Relaxed point defects in Pr2PdPbO7 (Imma)

Each is one defect in a periodic cell, named by the atoms that it adds and removes. Nearby atoms may have rearranged, and its site needn't be the most stable one. Unless it was free, the lattice is the bulk crystal's, which may come from another functional.

One O vacancy (O55Pb8Pd8Pr16), relaxed in r2SCAN:
87
Lattice="-7.5576 7.5907 0 7.5576 0 10.6862 15.1152 15.1814 21.3724" pbc="T T T"
O -6.014 7.853 1.297
O 0 5.681 4.001
O -2.231 7.81 4.028
Pr 0 3.798 5.337
Pd -3.755 7.571 5.323
Pr 0 7.582 5.34
O 3.821 1.898 6.114
O 2.26 4.054 6.605
O -2.251 7.345 6.665
O -2.251 11.632 6.665
O 0 5.683 6.99
Pb 1.881 5.667 8.031
Pr -1.836 9.488 8.058
Pr 1.836 9.488 8.058
O 3.779 5.693 9.05
O 6.035 4.052 9.388
O 1.522 7.334 9.388
O 1.522 11.643 9.388
O 0 9.488 9.825
Pd 7.558 0.017 10.697
Pd 7.558 3.778 10.697
Pr 3.824 7.601 10.68
Pd 0 15.165 10.679
O 7.558 5.587 11.56
O 6.014 3.533 11.983
O 3.779 5.693 12.013
O 6.029 7.807 11.998
O 1.544 11.124 11.983
O 1.529 15.398 11.998
O 3.795 9.488 12.322
Pr 5.676 5.68 13.335
Pr 1.881 13.271 13.335
Pb 1.899 9.488 13.357
Pb 5.675 9.488 13.354
Pb 9.44 9.488 13.354
O 7.558 9.488 14.385
O 9.828 3.563 14.705
O 9.788 7.81 14.714
O 5.327 11.166 14.714
O 5.287 15.413 14.705
O 3.779 13.284 15.2
Pd 11.313 7.571 16.009
Pd 3.802 11.406 16.009
Pr 7.558 11.395 16.027
O 11.294 9.488 16.8
O 5.297 14.923 17.291
O 5.297 19.235 17.291
O 9.808 7.345 17.352
O 7.558 9.488 17.353
O 9.808 11.632 17.352
O 7.558 17.079 17.413
O 7.558 13.294 17.676
Pr 13.061 9.488 18.488
Pb 13.234 5.719 18.717
Pb 9.438 13.309 18.717
Pb 13.234 13.258 18.717
O 11.336 13.284 19.736
O 13.607 7.478 20
O 11.322 9.488 20.008
O 13.607 11.499 20
O 9.065 15.069 20
O 9.065 19.089 20
Pr 11.381 11.376 21.367
Pr 11.292 15.192 21.367
Pd 7.558 18.993 21.365
Pr 11.292 18.966 21.367
O 15.115 13.39 22.247
O 13.586 11.17 22.685
O 11.336 13.284 22.699
O 13.571 15.444 22.669
O 9.086 18.761 22.685
O 11.32 17.079 23.008
Pr 13.234 13.297 24.021
Pb 13.217 17.079 24.043
Pr 9.439 20.887 24.021
O 15.115 17.079 25.086
O 17.346 11.166 25.4
O 15.115 13.296 25.374
O 17.386 15.413 25.391
O 12.844 18.745 25.391
O 11.336 20.874 25.886
Pd 18.87 11.406 26.695
Pr 15.115 15.178 26.71
O 17.376 14.923 27.978
Pr 17.17 17.079 29.174
O 18.909 17.079 30.694
O 21.15 14.925 30.761
